Relaxed structures: Si0.53125Ge0.375Sn0.09375/Si0.96875Ge0.03125 on Si(001)

Each layer is strained to the substrate's lattice, and an alloy is one quasirandom cell.

Bulk Si0.53125Ge0.375Sn0.09375, strained in its (001) plane (12 Ge, 17 Si and 3 Sn atoms), relaxed in r2SCAN+rVV10:
32
Lattice="7.682 0 0 0 7.682 0 0 0 11.4906" pbc="T T T"
Si 0.031 -0.001 0.72
Ge 3.815 0.04 0.683
Si 0.054 3.849 0.698
Si 3.788 3.816 0.67
Si 5.779 0.124 2.037
Ge 5.765 3.721 1.985
Si 1.912 0.009 2.145
Si 1.919 3.826 2.102
Si 1.983 5.738 3.448
Si 1.898 1.938 3.508
Si 5.794 1.923 3.518
Sn 5.687 5.765 3.488
Ge 3.841 1.993 4.864
Ge 0.011 1.953 4.999
Si 3.699 5.662 4.973
Sn 0.122 5.75 5.133
Ge 3.783 3.83 6.45
Sn 3.797 7.673 6.455
Ge 0.051 0.131 6.606
Si 0.036 3.724 6.582
Si 1.913 3.781 7.95
Ge 5.755 3.828 7.906
Ge 5.812 0.007 8.026
Si 1.875 0.051 8.066
Si 1.951 1.941 9.375
Ge 5.735 1.948 9.43
Ge 1.903 5.736 9.374
Ge 5.782 5.73 9.433
Ge 0.062 1.935 10.8
Si 3.788 1.955 10.772
Si 3.826 5.74 10.807
Si 0.018 5.752 10.847

A superlattice of the two layers (17 Ge, 74 Si and 5 Sn atoms), relaxed in r2SCAN:
96
Lattice="7.682 0 0 0 7.682 0 0 0 33.5595" pbc="T T T"
Si 0.055 3.824 0.647
Si 0.031 0.024 0.719
Ge 3.828 0.054 0.697
Si 3.804 3.802 0.663
Si 5.788 0.133 2.048
Ge 5.783 3.714 1.974
Si 1.915 0.02 2.14
Si 1.917 3.816 2.072
Si 1.98 5.732 3.422
Si 1.9 1.943 3.504
Si 5.8 1.929 3.523
Sn 5.695 5.761 3.479
Ge 3.843 1.995 4.863
Ge 0.016 1.956 4.999
Si 3.695 5.658 4.953
Sn 0.129 5.75 5.122
Ge 3.782 3.834 6.444
Sn 3.793 7.666 6.449
Ge 0.051 0.128 6.6
Si 0.04 3.728 6.577
Si 1.912 3.784 7.944
Ge 5.758 3.832 7.899
Ge 5.813 0.005 8.024
Si 1.871 0.05 8.068
Si 1.945 1.947 9.371
Ge 5.739 1.953 9.426
Ge 1.898 5.732 9.374
Ge 5.788 5.726 9.434
Ge 0.064 1.947 10.814
Si 3.785 1.958 10.758
Si 3.826 5.736 10.796
Si 0.021 5.742 10.86
Ge 3.812 0.04 12.148
Si 3.787 3.814 12.15
Si 0.059 3.851 12.234
Si 0.037 7.679 12.207
Si 5.771 0.122 13.496
Ge 5.739 3.718 13.496
Si 1.925 0.006 13.624
Si 1.954 3.832 13.624
Si 1.921 1.917 15.002
Si 5.76 1.895 14.999
Si 2.036 5.76 14.96
Sn 5.653 5.786 14.967
Ge 3.838 1.91 16.423
Ge 7.68 1.919 16.431
Si 3.722 5.764 16.55
Sn 0.114 5.757 16.562
Si 3.807 0.004 17.88
Si 3.81 3.83 17.87
Si 0.008 0.123 17.986
Si 0.006 3.713 17.989
Si 1.933 0.049 19.299
Si 5.727 0.017 19.261
Si 1.937 3.789 19.299
Si 5.724 3.82 19.26
Si 5.72 1.919 20.648
Si 1.915 5.764 20.602
Si 5.754 5.759 20.607
Si 1.949 1.915 20.697
Si 7.668 1.915 21.987
Si 3.832 5.765 21.975
Si 7.68 5.764 21.97
Si 3.845 1.915 22.051
Si 0.016 3.843 23.328
Si 7.675 7.677 23.35
Si 3.818 3.857 23.352
Si 3.841 7.664 23.373
Si 1.912 3.845 24.716
Ge 5.765 3.848 24.722
Si 1.913 7.677 24.718
Si 5.764 7.674 24.724
Si 1.918 1.92 26.077
Si 5.762 1.897 26.097
Si 1.915 5.762 26.082
Si 5.765 5.785 26.103
Si 0.003 1.916 27.448
Si 3.838 1.919 27.446
Si 0 5.767 27.445
Si 3.84 5.764 27.441
Si 3.847 3.846 28.805
Si 7.68 3.849 28.796
Si 0.002 7.676 28.808
Si 3.844 7.678 28.802
Si 1.926 7.668 30.15
Si 5.771 3.847 30.169
Si 1.916 3.858 30.151
Si 5.762 7.679 30.169
Si 1.916 1.917 31.465
Si 5.776 1.922 31.523
Si 1.926 5.768 31.536
Si 5.766 5.764 31.544
Si 3.815 1.945 32.816
Si 0.038 1.909 32.862
Si 0.01 5.779 32.906
Si 3.843 5.75 32.906
